Relaxed structures from a DFT study of CH2C(O)CCO adsorbed on Ir(211)

They can include metastable forms and reference structures, such as a clean host or a free molecule. Learned potentials proposed many of the starting structures, and made any amorphous part.

A slab (C4H2Ir72O2), relaxed in rev-vdW-DF2 with the first 36 atoms held:
80
Lattice="10.5678 0 0 -2.1136 10.3543 0 0 0 25" pbc="T T F"
Ir 9.511 0.863 6
Ir 7.397 2.589 6
Ir 5.284 4.314 6
Ir 3.17 6.04 6
Ir 1.057 7.766 6
Ir -1.057 9.492 6
Ir 3.523 0 6.788
Ir 1.409 1.726 6.788
Ir -0.705 3.451 6.788
Ir 7.75 5.177 6.788
Ir 5.636 6.903 6.788
Ir 3.523 8.629 6.788
Ir 5.988 0.863 7.575
Ir 3.875 2.589 7.575
Ir 1.761 4.314 7.575
Ir -0.352 6.04 7.575
Ir 8.102 7.766 7.575
Ir 5.988 9.492 7.575
Ir 0 0 8.363
Ir 8.454 1.726 8.363
Ir 6.341 3.451 8.363
Ir 4.227 5.177 8.363
Ir 2.114 6.903 8.363
Ir 0 8.629 8.363
Ir 2.466 0.863 9.151
Ir 0.352 2.589 9.151
Ir 8.806 4.314 9.151
Ir 6.693 6.04 9.151
Ir 4.579 7.766 9.151
Ir 2.466 9.492 9.151
Ir 7.045 0 9.938
Ir 4.932 1.726 9.938
Ir 2.818 3.451 9.938
Ir 0.705 5.177 9.938
Ir -1.409 6.903 9.938
Ir 7.045 8.629 9.938
Ir 9.495 0.848 10.723
Ir 7.38 2.574 10.715
Ir 5.279 4.306 10.712
Ir 3.168 6.03 10.705
Ir 1.047 7.742 10.7
Ir -1.077 9.477 10.711
Ir 1.388 1.708 11.476
Ir 9.841 3.424 11.458
Ir 7.73 5.154 11.458
Ir 5.618 6.881 11.453
Ir 3.506 8.604 11.462
Ir 1.378 10.338 11.475
Ir 3.871 2.589 12.249
Ir 1.776 4.318 12.24
Ir 6 0.87 12.255
Ir -0.359 6.047 12.267
Ir 8.099 7.768 12.26
Ir 6.008 9.497 12.268
Ir 0.046 8.592 13.034
Ir 8.44 1.739 13.118
Ir 6.343 3.451 13.149
Ir 2.132 6.888 13.143
Ir 4.228 5.165 13.152
Ir 8.438 10.34 13.181
Ir 8.813 4.324 13.783
Ir 6.689 6.024 13.782
Ir 4.567 7.74 13.778
Ir 2.458 9.473 13.777
Ir 2.458 0.799 13.908
Ir 0.335 2.612 13.869
Ir 4.874 1.641 14.499
Ir 2.796 3.413 14.502
Ir 0.683 5.131 14.499
Ir 9.148 6.858 14.538
Ir 4.848 10.286 14.498
Ir 6.927 8.549 14.574
C 0.847 0.188 15.11
C 0.326 1.491 15.6
C -1.633 9.296 15.845
O -0.814 8.265 15.904
C 7.64 9.214 16.487
O -0.027 1.842 16.698
H 7.179 10.155 16.793
H 7.526 8.39 17.2

A slab (C4H2Ir72O2), relaxed in rev-vdW-DF2 with the first 36 atoms held:
80
Lattice="10.5678 0 0 -2.1136 10.3543 0 0 0 25" pbc="T T F"
Ir 9.511 0.863 6
Ir 7.397 2.589 6
Ir 5.284 4.314 6
Ir 3.17 6.04 6
Ir 1.057 7.766 6
Ir -1.057 9.492 6
Ir 3.523 0 6.788
Ir 1.409 1.726 6.788
Ir -0.705 3.451 6.788
Ir 7.75 5.177 6.788
Ir 5.636 6.903 6.788
Ir 3.523 8.629 6.788
Ir 5.988 0.863 7.575
Ir 3.875 2.589 7.575
Ir 1.761 4.314 7.575
Ir -0.352 6.04 7.575
Ir 8.102 7.766 7.575
Ir 5.988 9.492 7.575
Ir 0 0 8.363
Ir 8.454 1.726 8.363
Ir 6.341 3.451 8.363
Ir 4.227 5.177 8.363
Ir 2.114 6.903 8.363
Ir 0 8.629 8.363
Ir 2.466 0.863 9.151
Ir 0.352 2.589 9.151
Ir 8.806 4.314 9.151
Ir 6.693 6.04 9.151
Ir 4.579 7.766 9.151
Ir 2.466 9.492 9.151
Ir 7.045 0 9.938
Ir 4.932 1.726 9.938
Ir 2.818 3.451 9.938
Ir 0.705 5.177 9.938
Ir -1.409 6.903 9.938
Ir 7.045 8.629 9.938
Ir 9.487 0.848 10.7
Ir 7.383 2.579 10.711
Ir 5.285 4.312 10.7
Ir 3.167 6.018 10.701
Ir 1.048 7.747 10.713
Ir -1.079 9.471 10.707
Ir 1.383 1.688 11.468
Ir 9.846 3.429 11.457
Ir 7.732 5.156 11.46
Ir 5.62 6.877 11.459
Ir 3.5 8.611 11.486
Ir 1.388 10.336 11.467
Ir 3.889 2.598 12.244
Ir 5.979 0.848 12.263
Ir 1.773 4.317 12.252
Ir -0.347 6.06 12.259
Ir 8.107 7.753 12.274
Ir 5.999 9.493 12.254
Ir 8.447 1.742 13.122
Ir 6.337 3.449 13.131
Ir 4.231 5.172 13.128
Ir 2.13 6.885 13.085
Ir 0 8.624 13.137
Ir 10.53 0.044 13.167
Ir 0.336 2.613 13.78
Ir 8.79 4.295 13.782
Ir 6.701 6.033 13.798
Ir 4.59 7.743 13.778
Ir 2.511 0.877 13.87
Ir 2.482 9.454 13.857
Ir 4.926 1.684 14.509
Ir 2.77 3.394 14.495
Ir 0.677 5.086 14.491
Ir 4.889 10.304 14.5
Ir 9.159 6.767 14.576
Ir 6.932 8.522 14.585
C -0.303 9.698 15.022
C -1.736 9.887 15.076
C 0.431 8.667 15.748
O 1.713 8.669 15.746
O 8.013 9.728 16.034
C -0.361 7.554 16.312
H 0.269 6.821 16.831
H -1.203 7.891 16.935

A slab (C4H2Ir72O2), relaxed in rev-vdW-DF2 with the first 36 atoms held:
80
Lattice="10.5678 0 0 -2.1136 10.3543 0 0 0 25" pbc="T T F"
Ir 9.511 0.863 6
Ir 7.397 2.589 6
Ir 5.284 4.314 6
Ir 3.17 6.04 6
Ir 1.057 7.766 6
Ir -1.057 9.492 6
Ir 3.523 0 6.788
Ir 1.409 1.726 6.788
Ir -0.705 3.451 6.788
Ir 7.75 5.177 6.788
Ir 5.636 6.903 6.788
Ir 3.523 8.629 6.788
Ir 5.988 0.863 7.575
Ir 3.875 2.589 7.575
Ir 1.761 4.314 7.575
Ir -0.352 6.04 7.575
Ir 8.102 7.766 7.575
Ir 5.988 9.492 7.575
Ir 0 0 8.363
Ir 8.454 1.726 8.363
Ir 6.341 3.451 8.363
Ir 4.227 5.177 8.363
Ir 2.114 6.903 8.363
Ir 0 8.629 8.363
Ir 2.466 0.863 9.151
Ir 0.352 2.589 9.151
Ir 8.806 4.314 9.151
Ir 6.693 6.04 9.151
Ir 4.579 7.766 9.151
Ir 2.466 9.492 9.151
Ir 7.045 0 9.938
Ir 4.932 1.726 9.938
Ir 2.818 3.451 9.938
Ir 0.705 5.177 9.938
Ir -1.409 6.903 9.938
Ir 7.045 8.629 9.938
Ir 9.491 0.848 10.72
Ir 7.38 2.575 10.713
Ir 5.28 4.307 10.711
Ir 3.169 6.03 10.705
Ir 1.05 7.744 10.7
Ir -1.079 9.476 10.713
Ir 1.385 1.706 11.477
Ir 9.844 3.422 11.461
Ir 7.732 5.153 11.461
Ir 5.618 6.88 11.452
Ir 3.506 8.606 11.459
Ir 1.377 10.336 11.474
Ir 3.872 2.589 12.249
Ir 1.779 4.316 12.241
Ir 5.998 0.872 12.251
Ir -0.346 6.046 12.251
Ir 8.099 7.763 12.265
Ir 6.013 9.491 12.281
Ir 0.041 8.586 13.041
Ir 8.44 1.74 13.117
Ir 6.342 3.45 13.147
Ir 2.136 6.889 13.146
Ir 4.226 5.166 13.151
Ir 8.443 10.347 13.176
Ir 8.807 4.321 13.787
Ir 6.694 6.034 13.786
Ir 4.568 7.742 13.775
Ir 2.456 9.471 13.775
Ir 2.461 0.798 13.903
Ir 0.333 2.613 13.878
Ir 4.874 1.641 14.5
Ir 2.793 3.41 14.502
Ir 0.677 5.135 14.495
Ir -1.401 6.861 14.537
Ir 4.837 10.295 14.498
Ir 6.921 8.553 14.573
C 0.858 0.164 15.093
C 0.316 1.456 15.601
C -1.628 9.282 15.85
C -0.773 8.141 16.137
H 0.303 8.342 16.113
O 7.705 9.283 16.315
O -0.039 1.8 16.695
H -1.104 7.594 17.033

A slab (C4H2Ir72O2), relaxed in rev-vdW-DF2 with the first 36 atoms held:
80
Lattice="10.5678 0 0 -2.1136 10.3543 0 0 0 25" pbc="T T F"
Ir 9.511 0.863 6
Ir 7.397 2.589 6
Ir 5.284 4.314 6
Ir 3.17 6.04 6
Ir 1.057 7.766 6
Ir -1.057 9.492 6
Ir 3.523 0 6.788
Ir 1.409 1.726 6.788
Ir -0.705 3.451 6.788
Ir 7.75 5.177 6.788
Ir 5.636 6.903 6.788
Ir 3.523 8.629 6.788
Ir 5.988 0.863 7.575
Ir 3.875 2.589 7.575
Ir 1.761 4.314 7.575
Ir -0.352 6.04 7.575
Ir 8.102 7.766 7.575
Ir 5.988 9.492 7.575
Ir 0 0 8.363
Ir 8.454 1.726 8.363
Ir 6.341 3.451 8.363
Ir 4.227 5.177 8.363
Ir 2.114 6.903 8.363
Ir 0 8.629 8.363
Ir 2.466 0.863 9.151
Ir 0.352 2.589 9.151
Ir 8.806 4.314 9.151
Ir 6.693 6.04 9.151
Ir 4.579 7.766 9.151
Ir 2.466 9.492 9.151
Ir 7.045 0 9.938
Ir 4.932 1.726 9.938
Ir 2.818 3.451 9.938
Ir 0.705 5.177 9.938
Ir -1.409 6.903 9.938
Ir 7.045 8.629 9.938
Ir 9.501 0.844 10.714
Ir 7.382 2.571 10.71
Ir 5.276 4.295 10.708
Ir 3.152 6.024 10.704
Ir 1.038 7.745 10.717
Ir -1.067 9.475 10.719
Ir 1.391 1.699 11.447
Ir 9.847 3.429 11.454
Ir 7.708 5.144 11.497
Ir 5.626 6.865 11.486
Ir 3.507 8.602 11.455
Ir 1.388 10.324 11.465
Ir 6.002 0.849 12.24
Ir 3.858 2.596 12.236
Ir -0.351 6.045 12.25
Ir 1.78 4.307 12.269
Ir 8.087 7.76 12.268
Ir 5.987 9.503 12.266
Ir 4.214 5.182 13.042
Ir 8.488 1.745 13.096
Ir 0.007 8.641 13.137
Ir 8.443 10.345 13.143
Ir 6.366 3.45 13.22
Ir 2.124 6.895 13.152
Ir 2.387 0.868 13.778
Ir 0.375 2.595 13.787
Ir 8.855 4.313 13.779
Ir 4.573 7.763 13.784
Ir 2.491 9.414 13.777
Ir 6.678 6.038 13.945
Ir 4.774 1.549 14.438
Ir 0.662 5.138 14.502
Ir 9.147 6.853 14.505
Ir 6.984 8.607 14.511
Ir 7.022 0.085 14.567
Ir 2.824 3.43 14.562
C 6.092 2.905 15.208
C 6.971 1.841 15.772
C 5.498 4.137 15.801
O 4.226 4.21 15.97
C 6.317 5.327 16.002
H 7.312 5.101 16.408
H 5.793 6.107 16.565
O 7.47 1.751 16.873

A slab (C4H2Ir72O2), relaxed in rev-vdW-DF2 with the first 36 atoms held:
80
Lattice="10.5678 0 0 -2.1136 10.3543 0 0 0 25" pbc="T T F"
Ir 9.511 0.863 6
Ir 7.397 2.589 6
Ir 5.284 4.314 6
Ir 3.17 6.04 6
Ir 1.057 7.766 6
Ir -1.057 9.492 6
Ir 3.523 0 6.788
Ir 1.409 1.726 6.788
Ir -0.705 3.451 6.788
Ir 7.75 5.177 6.788
Ir 5.636 6.903 6.788
Ir 3.523 8.629 6.788
Ir 5.988 0.863 7.575
Ir 3.875 2.589 7.575
Ir 1.761 4.314 7.575
Ir -0.352 6.04 7.575
Ir 8.102 7.766 7.575
Ir 5.988 9.492 7.575
Ir 0 0 8.363
Ir 8.454 1.726 8.363
Ir 6.341 3.451 8.363
Ir 4.227 5.177 8.363
Ir 2.114 6.903 8.363
Ir 0 8.629 8.363
Ir 2.466 0.863 9.151
Ir 0.352 2.589 9.151
Ir 8.806 4.314 9.151
Ir 6.693 6.04 9.151
Ir 4.579 7.766 9.151
Ir 2.466 9.492 9.151
Ir 7.045 0 9.938
Ir 4.932 1.726 9.938
Ir 2.818 3.451 9.938
Ir 0.705 5.177 9.938
Ir -1.409 6.903 9.938
Ir 7.045 8.629 9.938
Ir 9.495 0.845 10.721
Ir 7.38 2.568 10.738
Ir 5.269 4.297 10.721
Ir 3.158 6.023 10.711
Ir 1.053 7.762 10.699
Ir -1.072 9.477 10.712
Ir 5.623 6.881 11.447
Ir 1.391 1.708 11.451
Ir 9.83 3.422 11.461
Ir 7.729 5.141 11.459
Ir 3.5 8.605 11.457
Ir 1.39 10.33 11.457
Ir 1.769 4.317 12.25
Ir -0.331 6.066 12.233
Ir 8.102 7.772 12.247
Ir 5.984 0.858 12.276
Ir 3.9 2.589 12.258
Ir 5.98 9.523 12.273
Ir 10.551 0.022 13.134
Ir 4.248 5.17 13.136
Ir 2.114 6.9 13.135
Ir -0.003 8.63 13.138
Ir 8.44 1.724 13.329
Ir 6.341 3.445 13.319
Ir 2.428 0.833 13.768
Ir 0.371 2.572 13.779
Ir 8.88 4.406 13.835
Ir 6.673 6.054 13.777
Ir 4.567 7.72 13.765
Ir 2.43 9.448 13.777
Ir 2.741 3.392 14.486
Ir 0.724 5.138 14.499
Ir 9.12 6.918 14.499
Ir 7.008 8.536 14.49
Ir 4.753 1.639 14.567
Ir 4.857 10.15 14.556
C 7.398 2.618 14.947
C 8.26 3.655 15.594
C 6.643 1.752 15.914
O 7.253 0.647 16.351
C 5.411 2.224 16.498
H 5.311 3.306 16.629
O 8.453 3.902 16.753
H 5.002 1.614 17.31
